Relaxed structures from a DFT study of randomly placed Al atoms on Cu sites in CuAl2 (I4/mcm); 11.9 per 100 lattice sites, or 36% of the Cu sites

They can include metastable forms, forms that only their symmetry keeps from distorting, and reference structures, such as a clean host or a free molecule. Many lattices were held, and may come from another functional. Learned potentials proposed many of the starting structures, and made any amorphous part.

A periodic cell (165 Al and 45 Cu atoms), relaxed in PBEsol with the lattice free:
210
Lattice="-12.2364 -6.0735 4.9563 -6.1779 12.199 -5.0417 -3.0872 -9.0721 -12.417" pbc="T T T"
Al -9.219 3.173 -16.117
Al -8.208 -0.83 -14.988
Al -10.242 0.942 -14.884
Al -9.257 -3.019 -13.729
Cu -9.263 3.124 -13.732
Cu -12.275 0.029 -13.639
Al -19.247 -2.086 -12.599
Al -16.264 -0.9 -12.569
Al -14.4 -5.018 -12.48
Al -11.462 -3.937 -12.468
Al -5.219 -3.918 -12.498
Al -13.353 -2.063 -12.519
Al -7.094 -1.96 -12.484
Al -10.126 -0.846 -12.484
Al -14.358 1.083 -12.521
Al -8.249 1.083 -12.512
Al -11.307 2.194 -12.514
Al -7.219 4.013 -12.492
Al -4.105 -6.819 -12.408
Al -8.188 -5.109 -12.364
Al -17.384 -3.983 -12.445
Al -9.167 -9.015 -11.259
Cu -12.365 -5.99 -11.269
Cu -15.362 -2.971 -11.254
Cu -9.244 -3.005 -11.321
Cu -6.22 0.095 -11.272
Cu -9.301 3.129 -11.254
Cu -18.393 -6.003 -11.24
Cu -6.122 -5.977 -11.2
Al -12.285 0.026 -11.2
Al -16.103 1.01 -10.353
Al -10.28 -5.005 -10.151
Al -11.5 -8.064 -10.095
Al -14.424 -6.952 -10.067
Al -5.209 -2.065 -10.108
Al -8.365 -0.97 -10.111
Al -7.27 2.23 -10.094
Al -10.264 -11.226 -9.969
Al -13.309 -10.042 -10.025
Al -17.402 -8.004 -10.045
Al -8.152 -6.815 -10.007
Al -16.342 -5.026 -10
Al -4.131 -4.981 -9.981
Al -19.292 -3.946 -9.953
Al -13.306 -3.939 -10.03
Al -7.142 -3.917 -10.032
Al -17.371 -2.057 -9.979
Al -11.283 -2.126 -9.972
Al -10.14 1.069 -9.967
Al -13.24 2.184 -9.962
Al -11.288 4.114 -9.993
Al -6.955 -10.125 -9.907
Al -5.254 -8.054 -9.878
Al -14.406 -1.001 -9.923
Al -8.341 5.139 -9.92
Al -6.207 0.128 -8.861
Cu -15.411 -9.011 -8.834
Cu -18.407 -5.995 -8.774
Cu -12.374 -6.018 -8.801
Cu -15.347 -3.01 -8.762
Cu -9.238 -3.026 -8.826
Cu -12.255 0.024 -8.774
Al -18.227 0.313 -8.754
Cu -9.294 3.115 -8.762
Cu -12.301 -12.096 -8.71
Al -9.179 -9.029 -8.735
Cu -6.103 -6.023 -8.72
Cu -3.223 -2.934 -8.686
Cu -6.172 6.101 -8.724
Al -15.417 3.046 -8.641
Al -10.106 -6.673 -8.009
Al -3.858 -0.613 -7.876
Al -13.404 -8.166 -7.654
Al -11.322 -3.913 -7.651
Al -14.444 -11.046 -7.635
Al -11.435 -9.954 -7.596
Al -16.37 -6.997 -7.598
Al -14.437 -5.061 -7.634
Al -8.059 -4.964 -7.597
Al -17.459 -3.905 -7.563
Al -7.265 -2.128 -7.594
Al -13.279 -2.049 -7.551
Al -10.161 -0.969 -7.562
Al -5.288 -3.959 -7.545
Al -14.314 0.893 -7.455
Al -8.384 1.073 -7.549
Al -11.309 2.072 -7.528
Al -7.268 4.134 -7.501
Al -10.164 5.178 -7.488
Al -6.978 -8.066 -7.414
Al -4.05 -7.005 -7.436
Al -2.221 -4.995 -7.433
Al -16.217 -1.018 -7.447
Al -13.126 4.071 -7.378
Al -8.201 7.017 -7.401
Al -7.08 10.027 -7.409
Al -5.354 2.289 -7.307
Al -17.593 2.436 -7.096
Cu -15.442 -9.048 -6.353
Al -12.212 -6.198 -6.356
Al -12.307 -12.127 -6.273
Cu -15.361 -3.069 -6.257
Cu -9.261 -3.106 -6.286
Al -6.136 -0.084 -6.286
Cu -12.226 0.004 -6.273
Cu -9.264 3.089 -6.302
Cu -9.207 9.13 -6.255
Al -9.438 -8.623 -6.195
Cu -6.059 -6.029 -6.229
Al -3.292 -2.781 -6.223
Al -18.435 0.05 -6.214
Cu -15.302 3.025 -6.187
Cu -12.199 6.125 -6.167
Cu -6.18 6.11 -6.202
Al -9.802 -5.548 -5.527
Al -16.204 -5.255 -5.379
Al -11.392 -2.144 -5.264
Al -3.841 0.822 -5.226
Al -13.161 2.133 -5.156
Al -13.626 -10.104 -5.075
Al -14.327 -7.16 -5.079
Al -13.271 -4.012 -5.148
Al -14.342 -1.03 -5.118
Al -10.057 0.976 -5.107
Al -7.257 2.18 -5.092
Al -11.245 3.98 -5.071
Al -14.353 5.198 -5.063
Al -4.031 -5.16 -5.024
Al -7.183 -4.147 -5.02
Al -17.498 -2.113 -4.98
Al -8.319 -1.108 -4.957
Al -5.314 4.063 -5.007
Al -8.244 5.119 -5.023
Al -10.068 7.089 -5.04
Al -7.144 8.157 -4.966
Al -16.214 0.859 -4.919
Al -19.364 2.174 -4.896
Al -17.48 4.136 -4.887
Al -7.815 -7.124 -4.783
Al -14.431 -12.933 -4.732
Al -5.456 -2.205 -4.7
Al -11.625 -8.475 -4.634
Al -11.878 -5.897 -3.755
Al -9.511 -3.396 -3.827
Al -15.419 -3.161 -3.771
Al -12.229 0.016 -3.812
Al -3.185 3.042 -3.764
Cu -9.264 3.056 -3.815
Cu -5.96 -6.022 -3.653
Al -6.048 0.213 -3.705
Al -15.289 3.053 -3.735
Al -12.231 6.101 -3.733
Cu -6.163 6.099 -3.727
Cu -9.2 9.102 -3.747
Al -3.13 -3.038 -3.634
Al -7.271 3.99 -2.625
Al -8.321 7.087 -2.559
Al -13.341 -7.939 -2.51
Al -13.407 -1.963 -2.452
Al -16.395 -0.914 -2.463
Al -10.095 -0.937 -2.517
Al -2.171 0.966 -2.471
Al -8.307 1.054 -2.479
Al -17.459 2.028 -2.458
Al -11.252 2.154 -2.529
Al -10.115 5.093 -2.491
Al -16.249 5.191 -2.458
Al -3.971 5.254 -2.526
Al -14.424 7.154 -2.536
Al -11.271 8.306 -2.473
Al -8.002 -5.222 -2.449
Al -14.122 -5.013 -2.384
Al -7.128 -1.98 -2.443
Al -14.419 0.913 -2.397
Al -13.181 3.963 -2.356
Al -5.262 -3.974 -2.31
Al -4.023 -0.913 -2.27
Al -11.561 -3.781 -2.15
Al -5.273 2.293 -2.192
Al -9.993 -6.961 -2.149
Cu -12.254 0.055 -1.347
Cu -15.333 3.061 -1.293
Cu -9.25 3.075 -1.303
Cu -3.061 3.12 -1.302
Cu -12.292 6.117 -1.328
Cu -12.159 -6.046 -1.198
Al -9.2 -3.122 -1.226
Cu -15.385 -2.981 -1.249
Cu -6.155 0.072 -1.242
Al -14.339 -0.844 -0.052
Al -10.23 1.025 -0.095
Al -3.864 1.029 -0.053
Al -13.243 2.112 -0.064
Al -7.205 2.211 -0.083
Al -5.058 -2.145 0.027
Al -11.37 -1.982 0.013
Al -8.314 -0.874 -0.035
Al -16.327 0.994 -0.026
Al -17.374 3.915 -0.022
Al -14.132 -6.995 0.104
Al -13.174 -4.029 0.114
Al -7.013 -3.938 0.065
Al -2.169 -1.066 0.097
Al -10.18 -5.208 0.194
Cu -12.274 0.066 1.137
Cu -9.199 -3.019 1.19
Cu -12.23 -6.054 1.384
Al -11.262 -3.869 2.45
Al -13.215 -1.979 2.426
Al -12.269 -6.036 3.775

A periodic cell (165 Al and 45 Cu atoms), relaxed in PBEsol with the lattice free:
210
Lattice="-3.0911 -3.0655 -12.3969 -3.1218 -15.2799 2.475 -15.3064 2.9932 2.4606" pbc="T T T"
Al -3.166 -3.162 -11.151
Cu -9.18 -3.073 -11.193
Cu -6.201 -6.102 -11.146
Al -7.021 -10.071 -10.156
Al -10.27 -11.374 -10.017
Al -11.339 -8.273 -9.977
Al -8.234 -7.036 -9.968
Al -11.208 -2.165 -9.992
Al -7.181 -16.253 -9.871
Al -8.361 -13.199 -9.913
Al -10.07 -5.094 -9.913
Al -7.146 -4.054 -9.936
Al -13.259 -3.936 -9.885
Al -5.3 -2.097 -9.863
Al -14.359 -1.115 -9.932
Al -5.292 -8.078 -9.817
Al -4.196 -5.232 -9.834
Al -15.337 -9.241 -8.754
Cu -9.299 -15.337 -8.722
Cu -12.248 -12.283 -8.701
Al -6.246 -12.24 -8.666
Al -9.151 -9.264 -8.74
Al -18.525 -6.126 -8.707
Cu -12.219 -6.075 -8.729
Cu -9.167 -3.057 -8.729
Cu -3.141 -3.146 -8.715
Cu -6.237 -6.062 -8.64
Cu -15.344 -3.116 -8.637
Al -16.267 -13.12 -7.589
Al -17.569 -10.195 -7.586
Al -13.106 -8.213 -7.563
Al -14.422 -5.278 -7.649
Al -11.185 -3.929 -7.558
Al -11.329 -16.306 -7.473
Al -19.387 -14.496 -7.496
Al -13.162 -14.321 -7.491
Al -10.246 -13.297 -7.46
Al -20.583 -11.363 -7.548
Al -14.242 -11.421 -7.471
Al -5.331 -10.061 -7.453
Al -10.106 -7.054 -7.542
Al -7.14 -2.189 -7.513
Al -10.055 -1.039 -7.462
Al -5.327 -16.277 -7.381
Al -7.291 -14.42 -7.43
Al -11.346 -10.243 -7.437
Al -19.396 -8.273 -7.439
Al -7.116 -8.079 -7.37
Al -16.388 -7.065 -7.414
Al -4.185 -6.955 -7.444
Al -8.236 -5.109 -7.428
Al -17.503 -4.022 -7.424
Al -5.195 -4.044 -7.396
Al -13.172 -2.163 -7.424
Al -16.309 -1.038 -7.44
Al -8.378 -11.375 -7.284
Cu -9.218 -9.167 -6.295
Al -12.223 -6.009 -6.259
Al -15.35 -15.263 -6.216
Cu -9.306 -15.335 -6.175
Al -18.46 -12.343 -6.225
Cu -12.25 -12.27 -6.2
Cu -6.197 -12.209 -6.195
Al -15.317 -9.287 -6.221
Cu -18.493 -6.131 -6.206
Al -15.305 -3.153 -6.185
Cu -9.15 -3.077 -6.237
Cu -3.109 -3.137 -6.195
Cu -12.208 -0.014 -6.239
Cu -6.21 -6.065 -6.147
Al -5.428 -14.412 -5.217
Al -14.473 -6.956 -5.156
Al -8.377 -13.17 -5.089
Al -11.245 -8.304 -5.059
Al -11.162 -2.151 -5.052
Al -7.156 -16.427 -5.008
Al -11.374 -14.309 -5.043
Al -10.223 -11.236 -4.979
Al -7.192 -10.09 -5.009
Al -17.509 -8.228 -5
Al -8.278 -7.097 -4.96
Al -10.059 -5.082 -4.953
Al -16.388 0.783 -5.027
Al -14.306 -13.109 -4.939
Al -16.357 -11.361 -4.857
Al -4.09 -11.272 -4.949
Al -13.095 -10.241 -4.921
Al -19.358 -10.147 -4.905
Al -5.338 -8.128 -4.882
Al -16.402 -5.181 -4.925
Al -4.139 -5.159 -4.943
Al -7.137 -4.036 -4.948
Al -17.508 -2.152 -4.923
Al -5.125 -2.23 -4.904
Al -2.168 -1.184 -4.902
Al -8.192 -1.118 -4.923
Al -14.337 -0.973 -4.943
Al -17.538 -14.463 -4.837
Al -13.163 -3.888 -4.773
Cu -18.509 -12.305 -3.766
Cu -9.241 -9.182 -3.787
Cu -3.167 -9.126 -3.762
Al -12.109 0.026 -3.771
Al -9.202 -15.344 -3.732
Cu -12.232 -12.274 -3.673
Al -6.216 -12.295 -3.705
Al -15.228 -9.089 -3.672
Al -12.31 -6.213 -3.681
Al -18.519 -6.086 -3.716
Cu -6.198 -6.108 -3.667
Cu -3.102 -3.155 -3.696
Cu -15.388 -3.096 -3.738
Cu -9.178 -3.081 -3.723
Al -13.098 -14.458 -2.74
Al -16.375 -13.18 -2.61
Al -7.204 -8.304 -2.581
Al -14.442 0.775 -2.607
Al -10.114 -13.191 -2.495
Al -14.413 -11.343 -2.48
Al -8.321 -11.207 -2.484
Al -11.21 -10.176 -2.529
Al -17.463 -10.111 -2.547
Al -10.09 -7.141 -2.468
Al -4.002 -7.102 -2.545
Al -8.297 -5.113 -2.547
Al -5.17 -3.993 -2.505
Al -11.264 -3.931 -2.461
Al -13.366 -2.186 -2.454
Al -7.103 -2.115 -2.491
Al -16.38 -1.089 -2.47
Al -10.011 -1.063 -2.46
Al -4.085 -1.076 -2.481
Al -5.181 -10.075 -2.446
Al -16.323 -7.008 -2.382
Al -2.138 -5.151 -2.445
Al -14.454 -5.108 -2.42
Al -17.437 -3.965 -2.419
Al -1.07 -2.192 -2.414
Al -7.024 -14.459 -2.311
Al -4.031 -13.055 -2.249
Al -13.123 -8.357 -2.169
Cu -9.228 -15.356 -1.296
Al -18.627 -12.224 -1.316
Cu -9.221 -9.201 -1.282
Cu -3.11 -9.158 -1.265
Al -6.152 -6.189 -1.256
Cu -12.275 -6.11 -1.273
Cu -6.085 -0.05 -1.272
Al -12.287 -12.326 -1.216
Cu -6.226 -12.24 -1.237
Cu -15.37 -9.182 -1.224
Cu -15.398 -3.075 -1.221
Cu -9.151 -3.074 -1.217
Cu -3.132 -3.099 -1.234
Al -12.238 -0.056 -1.194
Al -16.327 -11.36 -0.257
Al -10.059 -5.208 -0.209
Al -8.374 -13.294 -0.07
Al -7.183 -10.095 -0.099
Al -11.233 -8.33 -0.054
Al -17.518 -8.148 -0.1
Al -2.221 -7.132 -0.1
Al -13.342 -3.974 -0.078
Al -8.113 -0.918 -0.074
Al -11.256 -14.435 0.036
Al -10.118 -11.264 0.022
Al -4.086 -11.165 -0.036
Al -5.154 -8.328 0.027
Al -8.3 -7.196 0.015
Al -14.48 -7.067 -0.048
Al -16.386 -5.141 -0.035
Al -4.001 -5.1 0.033
Al -7.003 -3.992 -0.043
Al -1.077 -3.919 -0.032
Al -11.327 -2.232 0.022
Al -5.139 -2.065 -0.002
Al -2.216 -1.048 -0.05
Al -5.28 -14.459 0.072
Al -13.243 -10.152 0.08
Al -14.449 -1.051 0.057
Al -10.03 0.957 0.088
Al -14.417 -13.088 0.22
Al -12.218 -6.13 1.114
Cu -12.225 -12.264 1.239
Al -6.238 -12.26 1.211
Al -15.504 -9.312 1.242
Cu -9.223 -9.249 1.211
Cu -6.147 -6.164 1.193
Al -9.118 -3.023 1.218
Cu -12.228 -0.097 1.224
Al -18.374 -12.357 1.277
Cu -3.102 -9.183 1.265
Cu -15.388 -3.105 1.264
Al -14.473 -5.221 2.346
Al -10.181 -13.251 2.449
Al -13.274 -8.357 2.405
Al -10.045 -7.206 2.439
Al -13.228 -2.097 2.446
Al -14.291 0.765 2.438
Al -7.193 -14.408 2.494
Al -8.341 -11.278 2.519
Al -11.254 -10.204 2.477
Al -16.392 -7.091 2.47
Al -11.284 -3.948 2.461
Al -14.267 -11.369 2.574
Al -16.234 -13.193 2.671
Al -17.62 -10.172 2.695
Cu -18.452 -12.364 3.74
Cu -15.386 -9.272 3.693
Cu -12.213 -12.251 3.759

A periodic cell (165 Al and 45 Cu atoms), relaxed in PBEsol with the lattice free:
210
Lattice="12.2291 -6.1119 0.019 -3.0324 -9.1556 12.3922 -3.0724 -9.1607 -12.4067" pbc="T T T"
Cu -3.071 -9.179 -11.152
Al 2.136 -11.266 -9.911
Al -1.018 -10.057 -9.908
Al 7.12 -14.367 -9.804
Al 3.958 -13.22 -9.835
Cu 3.064 -15.24 -8.666
Cu 6.111 -12.255 -8.665
Al -0.037 -12.221 -8.663
Cu 3.04 -9.215 -8.662
Cu -3.048 -9.143 -8.661
Al 7.122 -16.136 -7.459
Al 5.12 -14.28 -7.435
Al 2.148 -13.202 -7.409
Al 8.183 -13.2 -7.405
Al 4.031 -11.273 -7.393
Al -2.14 -11.136 -7.387
Al 7.1 -10.203 -7.362
Al 1.006 -10.071 -7.383
Al -1.014 -8.239 -7.389
Al -0.892 -14.373 -7.316
Cu -0.007 -12.187 -6.267
Al 6.111 -18.264 -6.178
Cu 3.036 -15.238 -6.222
Cu 9.156 -15.232 -6.166
Cu 6.109 -12.243 -6.21
Cu 3.057 -9.232 -6.163
Cu -0.003 -6.128 -6.223
Al 2.154 -17.3 -5.033
Al -0.942 -16.184 -4.959
Al 5.071 -16.127 -4.981
Al 0.958 -14.257 -5.025
Al 7.086 -14.291 -5.016
Al 4.012 -13.169 -5.044
Al -2.074 -13.11 -4.969
Al 2.067 -11.258 -5.017
Al 8.191 -11.287 -4.977
Al 5.134 -10.168 -4.985
Al -0.977 -10.107 -5.012
Al 7.114 -8.304 -4.957
Al 0.965 -8.212 -4.967
Al 3.958 -7.173 -4.961
Al -2.076 -7.066 -5.007
Al -0.996 -4.062 -4.976
Al 8.28 -17.299 -4.938
Al 6.972 -20.441 -4.766
Cu 6.08 -18.292 -3.771
Cu 3.001 -15.228 -3.777
Cu -0.032 -12.185 -3.831
Cu 6.099 -12.226 -3.756
Cu 9.175 -15.252 -3.712
Cu -3.069 -15.225 -3.689
Cu 3.054 -9.195 -3.709
Cu 9.164 -9.199 -3.663
Cu 0.012 -6.101 -3.738
Al 5.219 -14.378 -2.76
Al 8.221 -13.153 -2.653
Al 1.958 -13.082 -2.652
Al 3.957 -11.34 -2.678
Al -0.884 -8.22 -2.677
Al 2.153 -7.026 -2.658
Al 4.021 -17.392 -2.624
Al 7.068 -16.303 -2.592
Al 0.869 -16.156 -2.601
Al -0.955 -14.186 -2.582
Al -2.066 -11.29 -2.61
Al 10.098 -11.309 -2.613
Al 0.901 -10.189 -2.621
Al 7.056 -10.149 -2.612
Al 11.324 -8.422 -2.556
Al 5.1 -20.352 -2.486
Al 2.144 -19.37 -2.491
Al -5.22 -16.14 -2.459
Al -4.105 -13.055 -2.532
Al 5.208 -8.238 -2.479
Al 8.269 -7.043 -2.464
Al 1.131 -4.021 -2.519
Al -2.136 -17.361 -2.415
Al 3.984 -5.091 -2.391
Al 3.042 -15.154 -1.369
Cu -0.041 -18.332 -1.281
Al 6.083 -12.268 -1.282
Cu -0.061 -12.159 -1.332
Al 3.036 -9.175 -1.288
Al -3.004 -9.127 -1.301
Al 0.013 -6.082 -1.271
Cu 6.118 -6.087 -1.285
Cu 3.077 -21.374 -1.169
Cu 6.083 -18.288 -1.238
Al -3.068 -15.176 -1.222
Al 9.159 -9.178 -1.188
Cu 3.09 -3.071 -1.176
Al 2.116 -17.469 -0.363
Al 5.302 -16.055 -0.286
Al 0.903 -20.461 -0.114
Al 3.992 -19.28 -0.113
Al 0.825 -14.189 -0.136
Al 1.922 -11.313 -0.068
Al 7.011 -20.352 0.04
Al -2.088 -19.343 0.021
Al 8.176 -17.356 0.001
Al -0.933 -16.206 -0.033
Al -2.078 -13.026 -0.027
Al -0.909 -10.18 0.008
Al 5.319 -10.066 0.042
Al 4.125 -6.98 0.012
Al 8.107 -5.147 -0.029
Al 5.138 -4.051 0.038
Al 5.209 -22.317 0.055
Al -3.957 -17.381 0.132
Al 7.17 -14.248 0.118
Al 3.947 -13.057 0.118
Al 8.198 -11.259 0.144
Al 0.891 -8.213 0.084
Al 7.066 -8.055 0.088
Al -2.111 -6.995 0.107
Al 2.19 -5.107 0.062
Al -0.915 -3.929 0.123
Al 1.094 -2.17 0.108
Al 10.014 -6.979 0.258
Al 0.12 -18.266 1.242
Al 2.985 -15.487 1.22
Cu -3.117 -15.227 1.25
Cu -3.017 -9.174 1.168
Cu 0.036 -6.09 1.207
Al 3.052 -21.385 1.288
Al 5.968 -18.194 1.26
Cu -0.053 -12.202 1.25
Cu 6.109 -12.182 1.256
Al 3.114 -9.198 1.277
Cu 9.163 -9.121 1.273
Cu 6.148 -6.06 1.258
Cu 3.114 -3.054 1.33
Al -0.961 -14.363 2.18
Al 5.282 -14.408 2.303
Al 2.071 -13.162 2.274
Al -4.041 -13.104 2.441
Al -2.134 -11.215 2.421
Al -0.996 -8.289 2.39
Al 0.903 -3.945 2.354
Al -2.09 -17.384 2.483
Al -5.169 -16.294 2.475
Al 7.223 -16.22 2.548
Al 8.294 -13.254 2.462
Al 10.049 -11.176 2.46
Al 0.933 -10.142 2.524
Al 7.12 -10.023 2.5
Al 5.245 -8.112 2.543
Al 11.22 -8.148 2.544
Al 2.211 -7.02 2.488
Al 8.199 -7.049 2.539
Al 4.126 -5.174 2.457
Al 5.226 -20.46 2.624
Al 3.968 -11.339 2.583
Al 2.107 -19.324 2.675
Al 3.94 -17.473 2.822
Al 0.84 -16.153 2.841
Cu 6.116 -18.343 3.726
Al -3.009 -15.214 3.734
Al -0.017 -12.397 3.725
Al 6.126 -12.235 3.721
Cu -3.004 -9.209 3.731
Cu 3.119 -9.166 3.713
Al 0.02 -6.134 3.653
Al 3.144 -15.15 3.834
Cu 9.156 -9.111 3.789
Al -2.22 -7.039 4.777
Al -0.912 -3.897 4.84
Al 8.117 -17.42 4.931
Al -0.823 -10.126 4.884
Al 7.034 -8.115 4.933
Al 7.022 -20.4 5.037
Al 7.066 -14.374 4.962
Al 2.126 -11.167 4.986
Al 8.213 -11.209 4.984
Al 5.152 -10.055 5.027
Al 1.12 -8.26 4.992
Al 4.091 -7.121 4.97
Al 2.089 -17.435 5.1
Al -0.957 -16.382 5.064
Al 5.235 -16.326 5.103
Al 0.918 -14.47 5.245
Al -2.171 -13.096 5.159
Al 3.993 -13.057 5.212
Cu 6.122 -18.394 6.236
Cu 0.041 -12.274 6.161
Cu 6.162 -12.202 6.172
Al -2.958 -9.201 6.166
Cu 3.112 -9.162 6.246
Al -0.109 -6.11 6.244
Cu 3.124 -15.275 6.276
Al 7.004 -16.362 7.419
Al 5.302 -14.268 7.449
Al 2.112 -13.074 7.443
Al 8.145 -13.116 7.418
Al 4.141 -11.299 7.412
Al 0.964 -10.245 7.366
Al -0.941 -14.319 7.462
Al -1.969 -11.408 7.471
Al 7.021 -10.167 7.488
Al -0.78 -8.276 7.656
Al 9.147 -15.306 8.713
Al 3.078 -15.235 8.676
Cu 0.09 -12.248 8.681
Cu 6.144 -12.212 8.699
Al 3.069 -9.219 8.665
Al 7.004 -14.201 9.988
Al 4.12 -13.099 9.963
Al 2.074 -11.342 9.991
Al -0.824 -10.232 9.959
Al -3.071 -9.275 11.233

A periodic cell (140 Al and 70 Cu atoms), relaxed in PBEsol with the lattice free:
210
Lattice="-11.9942 -5.9859 4.8145 -6.0043 11.9837 -4.8174 -3.0068 -9.0115 -12.0971" pbc="T T T"
Cu -9.012 2.972 -15.707
Al -8.053 -0.977 -14.507
Al -9.969 0.937 -14.5
Cu -9.007 -3.019 -13.3
Cu -12.01 -0.021 -13.298
Cu -9.008 2.976 -13.291
Al -3.962 -6.971 -12.097
Al -14.044 -5.054 -12.095
Al -8.045 -5.055 -12.091
Al -17.05 -3.97 -12.102
Al -11.051 -3.971 -12.098
Al -5.052 -3.972 -12.093
Al -18.966 -2.056 -12.095
Al -12.967 -2.056 -12.091
Al -6.968 -2.058 -12.087
Al -15.962 -0.973 -12.096
Al -9.963 -0.974 -12.092
Al -14.045 0.941 -12.085
Al -8.046 0.94 -12.081
Al -11.052 2.025 -12.088
Cu -9.007 -9.011 -10.893
Cu -18.003 -6.011 -10.895
Cu -12.004 -6.012 -10.891
Cu -6.005 -6.013 -10.887
Cu -15.007 -3.014 -10.889
Cu -9.009 -3.015 -10.884
Cu -12.006 -0.017 -10.881
Cu -6.006 -0.018 -10.877
Cu -9.009 2.98 -10.874
Al -9.964 -11.046 -9.686
Al -12.959 -9.963 -9.692
Al -6.96 -9.964 -9.688
Al -17.042 -8.048 -9.686
Al -11.043 -8.048 -9.681
Al -5.043 -8.049 -9.677
Al -14.049 -6.964 -9.688
Al -8.05 -6.965 -9.684
Al -9.966 -5.05 -9.677
Al -3.967 -5.052 -9.673
Al -15.964 -5.05 -9.681
Al -18.959 -3.967 -9.686
Al -12.96 -3.967 -9.683
Al -6.962 -3.969 -9.678
Al -17.043 -2.052 -9.676
Al -11.044 -2.053 -9.672
Al -5.045 -2.054 -9.668
Al -20.049 -0.968 -9.683
Al -14.05 -0.969 -9.679
Al -8.051 -0.97 -9.675
Al -15.966 0.946 -9.672
Al -9.967 0.945 -9.668
Al -12.961 2.028 -9.673
Al -6.962 2.027 -9.669
Al -11.044 3.942 -9.662
Al -8.051 5.025 -9.665
Cu -12.005 -12.004 -8.484
Cu -15.002 -9.006 -8.482
Cu -9.003 -9.006 -8.477
Cu -18.005 -6.008 -8.479
Cu -12.006 -6.008 -8.475
Cu -6.007 -6.01 -8.471
Cu -15.003 -3.01 -8.472
Cu -9.004 -3.011 -8.468
Cu -18.006 -0.013 -8.47
Cu -12.007 -0.013 -8.465
Cu -6.008 -0.015 -8.461
Cu -15.004 2.985 -8.463
Cu -9.004 2.984 -8.458
Cu -6.008 5.981 -8.451
Al -14.04 -11.042 -7.272
Al -11.047 -9.958 -7.275
Al -12.963 -8.044 -7.268
Al -6.964 -8.045 -7.264
Al -15.958 -6.961 -7.273
Al -9.959 -6.962 -7.269
Al -3.959 -6.963 -7.265
Al -14.042 -5.046 -7.263
Al -8.042 -5.047 -7.258
Al -2.043 -5.048 -7.254
Al -17.047 -3.962 -7.269
Al -11.048 -3.963 -7.265
Al -5.049 -3.964 -7.261
Al -18.963 -2.048 -7.263
Al -12.964 -2.049 -7.259
Al -6.964 -2.05 -7.254
Al -15.959 -0.966 -7.264
Al -9.959 -0.967 -7.259
Al -3.96 -0.968 -7.256
Al -14.042 0.949 -7.253
Al -17.048 2.033 -7.26
Al -11.049 2.032 -7.256
Al -5.049 2.031 -7.251
Al -9.959 5.028 -7.25
Al -8.042 0.948 -7.249
Al -12.965 3.946 -7.249
Al -6.964 3.945 -7.245
Al -8.043 6.943 -7.239
Cu -12 -12 -6.068
Cu -15.004 -9.002 -6.066
Cu -9.004 -9.003 -6.061
Cu -12.001 -6.004 -6.059
Cu -6.002 -6.005 -6.054
Cu -15.004 -3.007 -6.056
Cu -9.005 -3.008 -6.052
Cu -18.001 -0.009 -6.053
Cu -3.006 -3.009 -6.048
Cu -12.002 -0.009 -6.049
Cu -6.002 -0.011 -6.045
Cu -15.005 2.988 -6.047
Cu -9.005 2.987 -6.042
Cu -12.002 5.985 -6.04
Cu -6.003 5.985 -6.035
Cu -9.006 8.982 -6.033
Al -12.956 -9.955 -4.86
Al -14.046 -6.956 -4.856
Al -8.047 -6.957 -4.852
Al -12.957 -3.96 -4.85
Al -11.04 -8.04 -4.849
Al -15.962 -5.042 -4.849
Al -9.962 -5.043 -4.845
Al -3.962 -5.044 -4.841
Al -6.957 -3.961 -4.846
Al -17.039 -2.045 -4.844
Al -11.04 -2.045 -4.839
Al -5.04 -2.047 -4.835
Al -14.046 -0.962 -4.846
Al -8.046 -0.962 -4.842
Al -2.047 -0.963 -4.838
Al -15.962 0.953 -4.84
Al -9.962 0.952 -4.836
Al -3.963 0.951 -4.831
Al -18.956 2.036 -4.845
Al -12.957 2.035 -4.841
Al -6.957 2.034 -4.836
Al -11.04 3.949 -4.83
Al -5.041 3.949 -4.826
Al -17.04 3.95 -4.834
Al -14.046 5.033 -4.837
Al -8.047 5.033 -4.833
Al -9.963 6.947 -4.826
Al -6.959 8.029 -4.827
Cu -14.999 -8.998 -3.65
Cu -12.003 -6.001 -3.643
Cu -6.003 -6.002 -3.638
Cu -14.999 -3.003 -3.64
Cu -9 -3.004 -3.635
Cu -3 -3.005 -3.631
Cu -12.003 -0.006 -3.633
Cu -6.003 -0.007 -3.629
Cu -14.999 2.992 -3.63
Cu -9 2.991 -3.626
Cu -3.001 2.99 -3.622
Cu -12.003 5.989 -3.624
Cu -6.004 5.988 -3.619
Cu -9.001 8.987 -3.617
Al -12.96 -8.036 -2.436
Al -9.955 -6.954 -2.437
Al -14.037 -5.039 -2.43
Al -8.038 -5.04 -2.426
Al -11.044 -3.956 -2.432
Al -5.045 -3.957 -2.429
Al -12.96 -2.041 -2.426
Al -6.96 -2.042 -2.422
Al -0.961 -2.043 -2.418
Al -15.954 -0.958 -2.431
Al -9.955 -0.959 -2.427
Al -3.956 -0.96 -2.423
Al -14.038 0.956 -2.421
Al -8.039 0.955 -2.416
Al -2.039 0.954 -2.412
Al -17.044 2.04 -2.427
Al -11.045 2.039 -2.423
Al -5.046 2.038 -2.419
Al -12.96 3.953 -2.417
Al -6.961 3.953 -2.413
Al -15.955 5.036 -2.422
Al -9.956 5.036 -2.418
Al -3.957 5.035 -2.413
Al -14.039 6.951 -2.411
Al -8.04 6.951 -2.407
Al -11.046 8.035 -2.414
Cu -11.997 -5.997 -1.226
Cu -15 -2.999 -1.224
Cu -9.001 -3 -1.219
Cu -11.998 -0.002 -1.217
Cu -5.999 -0.003 -1.212
Cu -15.001 2.996 -1.214
Cu -9.002 2.995 -1.21
Cu -3.003 2.994 -1.206
Cu -11.999 5.993 -1.207
Al -9.958 -5.036 -0.012
Al -12.953 -3.953 -0.018
Al -6.953 -3.954 -0.014
Al -11.036 -2.038 -0.007
Al -5.037 -2.039 -0.003
Al -14.042 -0.954 -0.014
Al -8.043 -0.955 -0.009
Al -2.044 -0.956 -0.006
Al -15.958 0.96 -0.007
Al -9.959 0.959 -0.003
Al -3.96 0.958 0.001
Al -12.954 2.043 -0.008
Al -6.955 2.042 -0.004
Al -17.036 3.958 -0.002
Cu -11.998 -5.994 1.19
Cu -8.996 -2.996 1.197
Cu -11.999 0.001 1.2
Al -11.041 -3.948 2.399
Al -12.957 -2.034 2.406
Cu -11.994 -5.99 3.606
